Relaxed structures: P63/mmc Mg(0001) on R-3m B6O(0001)

3 cells of Mg(0001) on 1 of B6O(0001), with [01-10] along [11-20]; the film is strained by −1.3% and −1.3% in the plane and +0.7% along its normal. The learned potential PET-MAD placed the film on the substrate, for up to three pairs of terminations. DFT then relaxed up to 6 Å on each side of the interface, with the rest of the substrate held and the rest of the film rigid, and the same atoms of each slab alone.

The strained slab of P63/mmc Mg(0001) alone (Mg15), relaxed in r2SCAN+rVV10:
15
Lattice="5.3727 0 0 -2.6864 4.6529 0 0 0 24" pbc="T T F"
Mg 2.672 1.275 6.765
Mg -0.013 2.827 6.76
Mg 2.673 4.377 6.76
Mg 0.883 1.272 9.394
Mg 3.567 2.822 9.391
Mg 0.881 4.375 9.392
Mg 2.672 1.274 11.997
Mg -0.014 2.825 11.997
Mg 2.672 4.376 11.997
Mg 0.882 1.27 14.607
Mg 3.568 2.821 14.607
Mg 0.882 4.372 14.607
Mg 2.673 1.274 17.24
Mg -0.013 2.825 17.24
Mg 2.673 4.376 17.24
